Relaxed structures from a DFT study of interstitial H in amorphous In2O3

They can include metastable forms and reference structures, such as a clean host or a free molecule. Learned potentials proposed many of the starting structures, and made any amorphous part.

A periodic cell (HIn72O108, charge +1), relaxed in r2SCAN:
181
Lattice="13.4333 0 0 0 13.4333 0 0 0 13.4333" pbc="T T T"
In 13.063 8.025 0.004
O 11.891 0.341 0.173
In 9.89 6.704 0.193
In 1.993 10.753 0.157
In 7.465 1.127 0.344
O 6.78 3.063 0.255
In 9.787 10.121 0.334
O 1.033 3.942 0.44
O 5.55 7.358 0.41
O 3.918 4.674 0.744
In 12.522 4.725 0.851
In 12.558 11.776 0.851
O 2.977 12.408 0.897
O 11.159 8.325 1.046
O 0.467 9.6 1.096
In 7.929 4.407 1.343
O 5.905 13.354 1.302
In 2.752 2.889 1.399
O 1.095 1.426 1.498
In 7.24 8.312 1.46
O 3.387 9.622 1.517
O 6.011 10.1 1.458
In 10.434 1.249 1.56
O 8.41 6.523 1.802
In 7.426 11.75 1.767
O 11.984 2.739 1.923
O 0.089 6.47 1.915
O 10.838 11.209 1.93
O 10.893 5.38 1.978
O 8.532 0.269 2.093
In 4.85 6.209 2.087
In 1.892 8.254 2.053
O 8.546 9.86 2.108
O 9.148 3.006 2.389
O 0.345 12.083 2.514
O 6.32 4.864 2.634
In 2.074 13.199 2.586
H 10.819 12.596 2.732
O 3.494 1.432 2.823
O 2.966 6.62 2.839
In 11.597 7.184 2.76
In 4.636 10.461 3.045
O 11.143 0.004 3.18
In 0.13 2.298 3.239
O 1.895 3.585 3.244
In 5.262 0.358 3.332
O 6.415 2.08 3.401
O 6.284 7.61 3.372
In 1.161 5.599 3.518
In 10.155 10.015 3.501
In 10.733 3.881 3.574
O 6.282 11.863 3.588
O 3.562 12.185 3.81
In 8.365 1.535 3.932
O 10.02 7.917 3.972
O 1.357 8.809 4
In 8.166 6.721 4.052
O 12.781 3.94 4.316
In 12.677 12.434 4.257
O 0.817 0.693 4.42
In 6.137 3.917 4.469
O 12.562 6.958 4.545
O 11.992 10.486 4.494
In 3.143 2.442 4.642
O 10.224 2.171 4.75
O 9.59 5.203 4.796
O 4.649 9.463 4.873
O 9.032 10.763 5.005
In 13 8.901 5.227
O 4.244 4.082 5.264
O 4.566 0.976 5.432
In 7.242 11.685 5.435
O 7.864 0.204 5.457
O 1.518 5.585 5.469
O 6.846 5.674 5.504
In 2.718 8.86 5.528
In 5.858 7.838 5.616
O 7.377 2.848 5.82
In 10.829 6.645 5.831
O 7.98 8.006 5.939
In 3.64 12.29 5.953
O 1.938 2.666 6.345
In 0.227 4.121 6.33
O 12.372 13.056 6.262
In 10.867 1.503 6.543
O 3.858 7.35 6.509
O 2.373 10.701 6.487
In 3.246 5.343 6.571
In 0.648 0.809 6.68
In 6.418 1.096 6.664
In 8.398 4.378 6.676
O 11.245 8.53 6.671
In 9.295 9.579 6.698
O 5.54 12.123 6.716
O 0.862 8.513 6.777
O 12.267 5.541 6.967
O 2.509 0.042 7.235
O 12.7 2.4 7.156
O 7.745 10.941 7.351
O 9.551 5.959 7.467
In 3.277 1.845 7.807
O 9.874 3.092 7.769
O 1.49 5.199 7.921
O 6.024 8.194 7.876
In 0.348 6.919 7.999
O 10.338 0.237 8.094
O 5.265 2.195 8.104
In 7.784 7.064 8.126
O 10.417 10.892 8.104
In 1.525 10.055 8.305
In 12.018 12.237 8.323
In 5.98 10.683 8.402
O 7.546 0.651 8.489
In 11.03 4.777 8.505
O 7.31 4.912 8.566
O 4.075 5.264 8.566
O 9.095 8.568 8.633
In 4.135 7.78 8.743
O 0.171 0.319 8.79
In 8.84 12.093 8.783
In 11.206 8.84 8.861
O 12.903 10.255 8.893
O 4.158 9.924 9.004
O 1.97 8.07 9.088
In 9.294 1.64 9.346
In 5.569 4.044 9.314
O 12.175 6.967 9.307
O 2.167 2.643 9.356
O 12.823 4.134 9.545
In 12.961 2.112 9.646
In 2.278 4.78 9.766
O 5.52 12.344 9.753
O 1.852 11.334 9.868
In 6.134 0.902 10.019
O 7.687 10.68 10.014
O 7.678 7.015 10.406
O 10.341 4.954 10.504
O 12.13 12.437 10.495
O 11.064 1.73 10.613
In 3.796 11.355 10.597
O 8.943 13.133 10.629
O 5 2.507 10.694
O 8.314 2.91 10.683
In 8.202 5.015 10.72
O 3.946 7.14 10.77
In 8.519 8.914 10.826
In 0.882 12.893 10.788
O 10.629 9.228 10.858
In 12.429 5.634 10.973
O 1.128 5.961 11.119
In 2.03 8.068 11.238
In 12.38 10.444 11.161
In 2.842 1.992 11.258
O 6.082 4.993 11.319
O 3.071 13.341 11.326
O 0.685 1.513 11.455
O 3.13 4.125 11.579
In 5.846 7.069 11.643
O 0.073 8.774 11.575
In 7.034 11.823 11.616
O 6.302 9.071 11.749
In 10.646 13.264 11.846
In 10.107 3.179 11.956
O 3.054 9.769 12.048
O 6.405 0.416 12.07
O 5.061 11.475 12.372
O 12.057 3.536 12.616
In 5.109 3.608 12.621
O 0.453 11.717 12.556
O 11.151 11.254 12.71
O 8.994 4.903 12.91
O 11.942 6.31 12.865
In 2.237 5.412 12.98
O 8.741 8.389 13.008
O 9.481 1.461 13.097
O 3.775 1.955 13.227
In 4.855 9.525 13.221
In 4.439 13.335 13.169
In 13.262 1.931 13.326
O 8.274 11.629 13.276
O 1.842 7.392 13.388

A periodic cell (HIn72O108, charge +1), relaxed in HSE06:
181
Lattice="13.4333 0 0 0 13.4333 0 0 0 13.4333" pbc="T T T"
In 13.087 8.003 0.015
O 11.884 0.339 0.17
O 6.788 3.065 0.244
In 9.908 6.705 0.202
In 1.989 10.743 0.156
In 7.465 1.13 0.335
In 9.784 10.131 0.347
O 1.033 3.934 0.441
O 5.567 7.359 0.411
O 3.91 4.657 0.721
In 12.546 11.791 0.845
In 12.523 4.71 0.852
O 2.956 12.407 0.892
O 11.195 8.282 1.053
O 0.507 9.565 1.101
In 7.937 4.408 1.333
O 5.898 13.363 1.302
In 2.754 2.871 1.389
O 1.098 1.427 1.498
In 7.247 8.31 1.477
O 3.397 9.629 1.522
O 6.007 10.094 1.476
In 10.428 1.26 1.555
O 8.416 6.516 1.789
In 7.405 11.752 1.768
O 11.98 2.717 1.946
O 0.101 6.43 1.946
O 10.855 11.169 1.93
O 10.911 5.362 1.985
O 8.519 0.282 2.084
In 4.87 6.194 2.051
In 1.917 8.258 2.059
O 8.541 9.871 2.107
O 9.145 3.017 2.395
O 0.323 12.1 2.506
O 6.306 4.839 2.604
In 2.064 13.189 2.586
H 10.8 12.58 2.713
O 3.483 1.419 2.835
O 2.998 6.619 2.8
In 11.606 7.154 2.773
In 4.638 10.457 3.059
In 0.136 2.299 3.238
O 1.909 3.566 3.231
O 11.117 13.417 3.156
In 5.26 0.364 3.334
O 6.407 2.082 3.429
O 6.32 7.589 3.366
In 1.244 5.579 3.482
In 10.144 10.015 3.514
In 10.73 3.871 3.586
O 6.275 11.875 3.591
O 3.547 12.171 3.816
In 8.355 1.534 3.917
O 10.02 7.928 3.942
O 1.369 8.776 4.013
In 8.191 6.74 4.058
In 12.651 12.441 4.248
O 12.765 3.905 4.324
O 0.785 0.687 4.408
In 6.137 3.937 4.457
O 11.991 10.491 4.495
In 3.159 2.443 4.646
O 12.527 6.981 4.573
O 10.195 2.162 4.756
O 9.61 5.22 4.802
O 4.638 9.397 4.839
O 9.003 10.754 5.007
O 4.242 4.094 5.247
In 12.995 8.905 5.214
O 4.572 0.972 5.431
O 1.522 5.555 5.439
In 7.242 11.715 5.442
O 7.821 0.234 5.452
O 6.858 5.681 5.479
In 2.717 8.854 5.541
In 5.864 7.809 5.617
O 7.355 2.889 5.833
In 10.827 6.652 5.857
O 7.983 8.01 5.939
In 3.625 12.296 5.949
O 1.942 2.671 6.332
In 0.209 4.135 6.305
O 12.371 13.056 6.26
In 10.862 1.523 6.546
O 3.83 7.338 6.517
O 2.418 10.675 6.525
In 3.233 5.335 6.569
In 0.624 0.825 6.666
In 6.416 1.155 6.666
In 8.389 4.398 6.681
O 11.21 8.545 6.67
In 9.266 9.588 6.706
O 5.516 12.077 6.688
O 0.832 8.528 6.779
O 12.257 5.54 6.989
O 12.694 2.412 7.122
O 2.484 0.06 7.194
O 7.746 10.983 7.369
O 9.545 5.952 7.48
In 3.251 1.845 7.803
O 9.865 3.094 7.769
O 6.013 8.098 7.841
O 1.476 5.214 7.909
In 0.356 6.931 7.995
O 10.331 0.252 8.084
O 5.228 2.189 8.105
In 7.792 7.063 8.145
O 10.416 10.911 8.098
In 1.49 10.067 8.305
In 12.01 12.26 8.327
In 5.978 10.769 8.401
O 7.531 0.686 8.501
In 11.022 4.748 8.505
O 7.305 4.91 8.58
O 4.045 5.192 8.555
O 9.081 8.583 8.635
In 4.138 7.813 8.735
O 0.153 0.339 8.789
In 11.198 8.869 8.838
In 8.857 12.092 8.808
O 12.894 10.285 8.893
O 1.982 8.11 9.087
O 4.243 9.924 9.052
In 5.567 4.044 9.313
O 12.206 7.025 9.301
In 9.296 1.639 9.352
O 2.163 2.624 9.366
O 12.805 4.126 9.566
In 12.967 2.111 9.681
In 2.264 4.754 9.745
O 1.876 11.355 9.845
O 5.502 12.367 9.763
In 6.131 0.9 10.031
O 7.694 10.7 10.045
O 7.69 7.022 10.42
O 10.353 4.981 10.495
O 12.145 12.43 10.503
O 11.07 1.733 10.613
In 3.797 11.349 10.608
O 8.976 13.153 10.618
O 5.021 2.511 10.696
O 8.361 2.935 10.685
In 8.21 5.025 10.73
O 3.966 7.162 10.744
In 8.53 8.921 10.831
O 10.63 9.251 10.822
In 0.883 12.879 10.792
In 12.431 5.688 10.937
O 1.138 5.96 11.086
In 2.037 8.061 11.237
In 12.368 10.436 11.17
In 2.848 1.982 11.26
O 6.085 5.003 11.323
O 3.071 13.339 11.338
O 0.69 1.493 11.468
O 3.118 4.109 11.562
In 5.849 7.08 11.635
O 0.086 8.788 11.602
In 7.021 11.809 11.643
O 6.322 9.065 11.795
In 10.665 13.275 11.838
In 10.119 3.184 11.957
O 6.418 0.4 12.07
O 3.057 9.76 12.062
O 5.053 11.473 12.378
In 5.113 3.608 12.615
O 0.45 11.706 12.565
O 12.043 3.49 12.66
O 11.142 11.258 12.711
O 9.013 4.912 12.91
O 11.972 6.288 12.855
In 2.224 5.385 12.96
O 8.792 8.4 13.004
O 9.481 1.467 13.101
O 3.784 1.95 13.222
In 4.861 9.528 13.235
In 4.43 13.327 13.179
In 13.264 1.913 13.335
O 8.256 11.62 13.292
O 1.842 7.356 13.377

A periodic cell (HIn72O108, charge +1), relaxed in r2SCAN:
181
Lattice="13.4333 0 0 0 13.4333 0 0 0 13.4333" pbc="T T T"
In 13.07 8.046 0.016
O 11.91 0.38 0.137
In 9.889 6.733 0.18
In 1.987 10.724 0.205
In 7.508 1.141 0.345
O 6.8 3.071 0.266
In 9.812 10.16 0.341
O 1.045 3.95 0.412
O 5.544 7.363 0.395
O 3.928 4.659 0.749
In 12.518 4.776 0.812
In 12.549 11.881 0.846
O 3.014 12.368 0.922
O 11.158 8.371 1.053
O 0.487 9.559 1.177
In 7.949 4.423 1.343
O 5.947 13.374 1.313
In 2.717 2.86 1.4
In 7.235 8.334 1.426
O 6.015 10.127 1.444
O 1.08 1.375 1.467
O 3.4 9.579 1.546
In 10.499 1.199 1.609
O 12.013 2.866 1.676
O 8.401 6.558 1.778
In 7.434 11.78 1.758
O 0.084 6.473 1.92
O 10.862 5.421 1.95
O 10.881 11.271 1.964
O 8.598 0.275 2.141
In 4.862 6.202 2.074
In 1.911 8.195 2.075
O 8.536 9.898 2.089
O 9.163 3.016 2.379
O 0.358 12.024 2.543
In 2.093 13.191 2.592
O 6.36 4.895 2.66
In 11.575 7.198 2.748
O 3.513 1.417 2.796
O 2.965 6.554 2.838
In 4.664 10.441 3.056
In 13.388 2.163 3.181
O 1.802 3.494 3.223
In 5.264 0.358 3.346
O 11.726 0.74 3.274
O 6.268 7.645 3.335
O 6.389 2.101 3.392
H 12.865 10.344 3.374
In 1.155 5.492 3.47
In 10.119 10.052 3.451
In 10.704 3.914 3.553
O 6.325 11.855 3.599
O 3.596 12.164 3.811
In 8.326 1.592 3.925
In 8.13 6.741 4.019
O 10.017 7.983 3.954
O 1.352 8.775 4.029
O 12.299 10.388 4.179
In 12.659 12.616 4.199
O 12.724 3.889 4.268
O 1.016 0.704 4.446
In 6.058 3.928 4.476
O 12.505 6.89 4.535
In 3.017 2.36 4.631
O 9.54 5.254 4.758
O 10.034 2.358 4.876
O 4.658 9.443 4.885
O 9.216 10.874 5.054
O 4.144 4.042 5.206
In 13.038 8.743 5.29
O 4.536 0.965 5.427
O 1.467 5.569 5.434
In 7.317 11.712 5.423
O 7.873 0.244 5.459
O 6.786 5.711 5.501
In 2.734 8.862 5.544
In 5.85 7.809 5.625
In 10.781 6.649 5.826
O 7.253 2.88 5.863
O 7.985 8.043 5.896
In 3.645 12.304 5.955
O 12.396 12.991 6.232
In 0.175 4.119 6.295
O 1.917 2.683 6.395
In 10.828 1.534 6.531
In 3.202 5.316 6.541
O 3.839 7.326 6.517
O 2.396 10.694 6.506
O 11.275 8.565 6.624
In 0.656 0.796 6.677
In 6.386 1.076 6.672
In 8.384 4.355 6.657
In 9.292 9.573 6.702
O 5.566 12.149 6.701
O 0.895 8.48 6.83
O 12.242 5.56 6.963
O 12.677 2.374 7.09
O 2.517 0.033 7.265
O 7.75 10.933 7.326
O 9.52 5.956 7.441
In 3.267 1.85 7.817
O 9.851 3.104 7.793
O 1.481 5.194 7.908
O 6.026 8.175 7.867
O 10.35 0.243 8.08
O 5.256 2.167 8.134
In 0.351 6.899 8.077
In 7.775 7.05 8.14
O 10.424 10.893 8.106
In 1.543 10.06 8.326
In 12.026 12.241 8.332
In 5.97 10.714 8.383
O 7.553 0.638 8.489
In 11.01 4.796 8.502
O 4.064 5.241 8.545
O 7.308 4.905 8.575
O 9.118 8.549 8.614
In 4.133 7.769 8.737
O 0.161 0.321 8.777
In 8.844 12.101 8.772
In 11.218 8.845 8.872
O 12.91 10.252 8.893
O 4.165 9.924 9.006
O 1.976 8.075 9.119
In 5.561 4.041 9.317
O 12.153 6.956 9.338
In 9.294 1.644 9.351
O 2.157 2.633 9.376
O 12.815 4.122 9.484
In 12.966 2.108 9.652
In 2.279 4.766 9.754
O 5.516 12.351 9.752
O 1.85 11.338 9.892
In 6.139 0.907 10.025
O 7.685 10.686 9.993
O 7.689 7.021 10.407
O 10.322 4.955 10.49
O 12.151 12.444 10.504
O 11.064 1.729 10.618
In 3.799 11.358 10.61
O 8.951 13.131 10.623
O 5.011 2.508 10.71
O 8.317 2.897 10.707
In 8.195 5.005 10.725
O 3.958 7.141 10.766
In 8.518 8.926 10.828
In 0.891 12.898 10.824
O 10.624 9.263 10.855
In 12.427 5.542 11.004
O 1.123 5.95 11.102
In 12.385 10.456 11.172
In 2.849 1.991 11.272
O 6.086 4.995 11.325
In 2.041 8.063 11.256
O 3.072 13.339 11.346
O 0.681 1.519 11.459
O 3.151 4.128 11.566
In 5.853 7.074 11.639
O 0.1 8.815 11.604
In 7.046 11.831 11.61
O 6.316 9.077 11.756
In 10.648 13.284 11.841
In 10.121 3.188 11.968
O 6.423 0.422 12.079
O 3.054 9.774 12.07
O 5.077 11.481 12.372
O 12.117 3.667 12.453
In 5.12 3.601 12.635
O 0.466 11.713 12.598
O 11.161 11.289 12.714
O 9.004 4.917 12.907
O 11.928 6.37 12.85
In 2.262 5.404 12.966
O 8.752 8.43 13.008
O 9.518 1.475 13.128
O 3.781 1.949 13.233
In 4.853 9.531 13.221
In 4.455 13.334 13.188
In 13.252 2.017 13.316
O 8.294 11.665 13.272
O 1.85 7.378 13.384

A periodic cell (HIn72O108, charge +1), relaxed in HSE06:
181
Lattice="13.4333 0 0 0 13.4333 0 0 0 13.4333" pbc="T T T"
In 13.091 8.026 0.019
O 11.904 0.381 0.131
In 9.906 6.731 0.194
In 1.984 10.718 0.21
In 7.514 1.142 0.331
O 6.808 3.068 0.255
O 1.048 3.943 0.41
O 5.554 7.364 0.393
In 9.814 10.164 0.35
O 3.92 4.644 0.729
In 12.522 4.766 0.814
In 12.536 11.899 0.845
O 3 12.367 0.922
O 11.19 8.332 1.054
O 0.524 9.521 1.177
In 7.95 4.422 1.335
O 5.948 13.384 1.311
In 2.715 2.841 1.392
In 7.241 8.33 1.433
O 1.081 1.373 1.467
O 6.008 10.119 1.462
In 10.5 1.218 1.603
O 3.406 9.586 1.552
O 12.025 2.848 1.656
O 8.403 6.548 1.768
In 7.412 11.778 1.755
O 0.099 6.438 1.945
O 10.88 5.41 1.956
In 4.883 6.191 2.045
O 10.9 11.209 1.953
O 8.601 0.285 2.127
In 1.932 8.2 2.084
O 8.527 9.906 2.083
O 9.166 3.031 2.378
O 0.348 12.029 2.534
O 6.336 4.858 2.628
In 2.088 13.186 2.592
O 3.507 1.407 2.804
O 2.994 6.557 2.8
In 11.589 7.179 2.756
In 4.663 10.437 3.071
O 11.729 0.711 3.249
In 13.376 2.152 3.175
O 1.81 3.475 3.21
In 5.261 0.365 3.349
O 6.297 7.618 3.317
O 6.392 2.096 3.422
In 1.236 5.475 3.431
H 12.832 10.349 3.366
In 10.098 10.051 3.456
In 10.686 3.925 3.568
O 6.319 11.868 3.602
O 3.586 12.151 3.821
In 8.325 1.578 3.898
O 10.018 7.992 3.921
In 8.153 6.771 4.024
O 1.365 8.746 4.046
O 12.292 10.389 4.182
In 12.679 12.619 4.207
O 12.697 3.859 4.251
O 1 0.704 4.43
In 6.057 3.94 4.466
In 3.025 2.366 4.633
O 12.471 6.916 4.56
O 9.549 5.277 4.769
O 10.017 2.338 4.852
O 4.652 9.38 4.855
O 9.177 10.864 5.049
O 4.143 4.054 5.189
In 13.031 8.751 5.285
O 4.539 0.968 5.42
O 1.467 5.532 5.4
In 7.312 11.743 5.429
O 7.837 0.272 5.454
O 6.796 5.717 5.473
In 5.855 7.78 5.632
In 2.736 8.855 5.559
In 10.775 6.66 5.848
O 7.228 2.922 5.89
O 7.981 8.062 5.879
In 3.632 12.315 5.954
O 12.487 12.898 6.246
In 0.149 4.13 6.254
O 1.922 2.69 6.388
In 10.786 1.608 6.548
In 3.184 5.304 6.54
O 3.808 7.312 6.53
O 11.245 8.578 6.624
O 2.45 10.667 6.55
In 0.64 0.805 6.672
In 6.381 1.122 6.671
In 8.345 4.394 6.675
In 9.265 9.585 6.706
O 5.55 12.141 6.683
O 0.862 8.492 6.838
O 12.665 2.374 6.999
O 12.222 5.549 6.971
O 2.503 0.052 7.234
O 7.746 10.972 7.342
O 9.503 5.964 7.454
In 3.247 1.855 7.816
O 9.827 3.126 7.803
O 6.014 8.068 7.837
O 1.462 5.211 7.897
O 10.358 0.27 8.055
O 5.229 2.147 8.146
In 0.355 6.911 8.086
O 10.421 10.915 8.099
In 7.781 7.055 8.184
In 1.501 10.073 8.324
In 12.026 12.258 8.323
In 5.969 10.816 8.387
O 7.547 0.659 8.503
In 10.998 4.795 8.506
O 4.032 5.15 8.53
O 7.296 4.909 8.602
O 9.103 8.571 8.614
In 4.133 7.812 8.729
O 0.141 0.357 8.78
In 8.862 12.104 8.791
In 11.208 8.86 8.854
O 12.895 10.266 8.897
O 4.256 9.929 9.05
O 1.984 8.118 9.121
In 5.556 4.038 9.325
O 12.166 6.981 9.334
In 9.297 1.64 9.364
O 2.159 2.613 9.39
O 12.79 4.1 9.489
In 12.97 2.103 9.711
In 2.265 4.737 9.733
O 5.494 12.379 9.768
O 1.87 11.359 9.868
In 6.138 0.908 10.031
O 7.692 10.711 10.024
O 7.704 7.03 10.43
O 10.327 4.976 10.486
O 12.173 12.435 10.505
O 11.067 1.728 10.626
In 3.797 11.352 10.621
O 8.995 13.151 10.608
O 5.034 2.512 10.72
O 8.36 2.918 10.712
In 8.199 5.011 10.747
O 3.975 7.163 10.737
In 8.524 8.939 10.841
O 10.621 9.281 10.824
In 0.894 12.883 10.836
In 12.427 5.549 10.99
O 1.127 5.939 11.069
In 12.37 10.447 11.177
In 2.859 1.982 11.276
O 6.087 5.008 11.336
In 2.045 8.058 11.256
O 3.069 13.336 11.361
O 0.689 1.5 11.48
O 3.143 4.113 11.551
In 5.851 7.085 11.634
O 0.113 8.832 11.626
In 7.033 11.819 11.636
O 6.334 9.073 11.8
In 10.672 13.29 11.832
In 10.132 3.193 11.972
O 6.44 0.406 12.075
O 3.056 9.768 12.084
O 5.068 11.481 12.378
O 12.12 3.657 12.456
In 5.123 3.602 12.637
O 0.463 11.707 12.614
O 11.152 11.295 12.711
O 11.952 6.353 12.848
O 9.02 4.923 12.911
In 2.254 5.379 12.946
O 8.794 8.436 13.01
O 9.522 1.486 13.133
O 3.789 1.942 13.23
In 4.856 9.535 13.236
In 4.448 13.327 13.2
In 13.251 2.014 13.327
O 8.278 11.653 13.284
O 1.85 7.344 13.366

A periodic cell (HIn72O108, charge +1), relaxed in r2SCAN:
181
Lattice="13.4333 0 0 0 13.4333 0 0 0 13.4333" pbc="T T T"
In 13.075 8.089 0.02
In 4.643 13.397 0.014
O 6.877 2.935 0.115
In 2.001 10.816 0.127
O 11.952 0.37 0.172
In 9.93 6.713 0.275
O 5.56 7.399 0.372
In 9.804 10.189 0.404
O 1.154 3.974 0.463
O 3.99 4.645 0.758
O 2.881 12.555 0.787
In 12.627 4.802 0.851
In 12.586 11.818 0.869
O 11.186 8.404 1.105
O 0.49 9.666 1.09
In 7.976 4.265 1.305
In 2.78 2.852 1.448
In 7.28 8.309 1.429
O 1.124 1.416 1.496
O 6.022 10.071 1.478
O 6.033 13.311 1.493
In 10.526 1.296 1.613
O 3.364 9.692 1.556
O 12.084 2.886 1.653
O 8.397 6.491 1.776
In 7.415 11.733 1.818
H 7.95 0.716 1.883
O 10.953 5.444 1.997
O 0.158 6.511 1.969
In 4.935 6.197 2.064
In 1.901 8.262 2.055
O 8.581 9.867 2.134
O 10.908 11.422 2.149
O 8.667 0.249 2.359
O 9.23 2.987 2.456
O 6.374 4.796 2.577
O 0.311 12.154 2.567
In 2.088 13.21 2.613
O 3.59 1.412 2.803
O 3.053 6.641 2.811
In 11.653 7.235 2.8
In 4.697 10.406 3.115
In 13.42 2.153 3.198
O 11.667 0.832 3.339
O 1.861 3.513 3.255
O 6.304 7.591 3.313
In 5.316 0.34 3.425
O 6.479 2.083 3.46
In 1.328 5.522 3.457
In 10.748 3.938 3.607
In 10.114 10.018 3.56
O 6.335 11.781 3.686
O 3.58 12.12 3.756
In 8.168 6.704 4.007
O 9.987 7.92 3.971
O 1.366 8.788 3.998
In 12.232 12.403 4
In 8.364 1.651 4.143
O 12.733 3.833 4.315
O 1.212 0.875 4.439
In 6.068 3.916 4.451
O 12.532 7.014 4.604
O 11.919 10.466 4.58
In 3.007 2.267 4.715
O 9.559 5.249 4.802
O 4.652 9.33 4.887
O 10.02 2.473 5.041
O 4.155 3.993 5.149
O 9.046 10.807 5.103
In 13.036 8.94 5.251
O 4.583 0.85 5.428
O 1.504 5.566 5.441
O 6.794 5.689 5.453
In 2.722 8.74 5.535
O 7.804 0.244 5.588
In 5.856 7.724 5.606
In 7.252 11.705 5.555
In 10.805 6.696 5.84
O 7.225 2.918 5.95
In 3.572 12.238 5.88
O 7.957 8.011 6.007
O 12.254 13.128 6.13
In 0.222 4.089 6.286
In 0.604 0.788 6.527
O 1.981 2.667 6.534
O 3.865 7.207 6.503
O 2.398 10.602 6.457
In 10.887 1.505 6.58
In 3.224 5.163 6.563
In 6.321 1.157 6.743
In 8.456 4.356 6.663
O 11.245 8.571 6.694
O 5.435 11.926 6.696
O 0.88 8.482 6.781
In 9.281 9.609 6.789
O 12.253 5.522 6.923
O 2.377 13.341 7.145
O 12.709 2.392 7.176
O 9.54 5.969 7.461
O 7.7 10.913 7.515
O 9.868 3.124 7.862
O 1.509 5.178 7.905
In 0.341 6.864 7.937
O 5.987 8.19 7.942
O 10.25 0.229 8.11
In 3.043 1.541 8.161
O 5.049 2.106 8.16
In 7.797 7.075 8.159
In 5.786 10.45 8.191
O 10.376 10.918 8.193
In 11.969 12.249 8.242
In 1.614 10.025 8.321
In 11.038 4.849 8.523
O 7.395 0.615 8.614
O 7.349 4.915 8.639
O 4.102 5.224 8.579
O 0.133 0.317 8.73
In 4.06 7.611 8.704
O 9.168 8.533 8.679
In 11.312 8.872 8.838
O 12.975 10.324 8.848
O 3.935 9.786 8.912
In 8.755 12.153 8.929
O 1.916 7.971 9.1
In 9.29 1.685 9.347
In 5.609 3.986 9.323
O 12.195 6.958 9.274
O 1.924 2.723 9.471
O 12.809 4.226 9.525
In 13.093 2.212 9.564
In 2.281 4.806 9.768
O 5.668 11.86 9.806
In 5.65 0.598 9.891
O 1.885 11.361 9.935
O 3.492 0.374 10.125
O 8.232 10.795 10.416
O 12.061 12.402 10.45
O 10.334 5.057 10.521
O 7.704 7.104 10.463
O 11.2 1.809 10.559
In 3.814 11.176 10.586
In 0.746 12.883 10.652
O 8.964 0.06 10.789
O 5.303 2.538 10.778
O 8.443 2.94 10.836
In 8.213 5.079 10.828
O 3.974 7.144 10.78
In 8.781 8.879 10.839
O 10.851 9.081 10.886
In 12.488 5.701 10.994
O 1.182 5.949 11.166
In 2.036 8.025 11.238
In 12.418 10.449 11.193
In 2.872 2.021 11.283
O 6.14 5.097 11.393
O 0.803 1.375 11.519
O 3.228 4.131 11.552
In 5.879 7.193 11.62
O 0.123 8.781 11.584
O 6.18 9.271 11.768
In 6.856 11.478 11.752
In 10.768 13.358 11.843
O 6.277 0.197 11.932
In 10.396 3.325 11.904
O 3.022 9.717 12.058
In 7.782 1.511 12.3
O 12.344 3.718 12.448
O 4.811 11.537 12.474
O 0.447 11.736 12.49
In 5.16 3.654 12.635
O 11.178 11.264 12.768
O 9.097 4.887 12.947
O 11.962 6.382 12.893
In 2.334 5.419 12.992
O 8.781 8.413 13.032
O 9.691 1.636 13.111
O 3.797 1.899 13.19
In 13.33 1.994 13.336
In 4.757 9.496 13.321
O 8.24 11.607 13.349
O 1.876 7.394 13.414
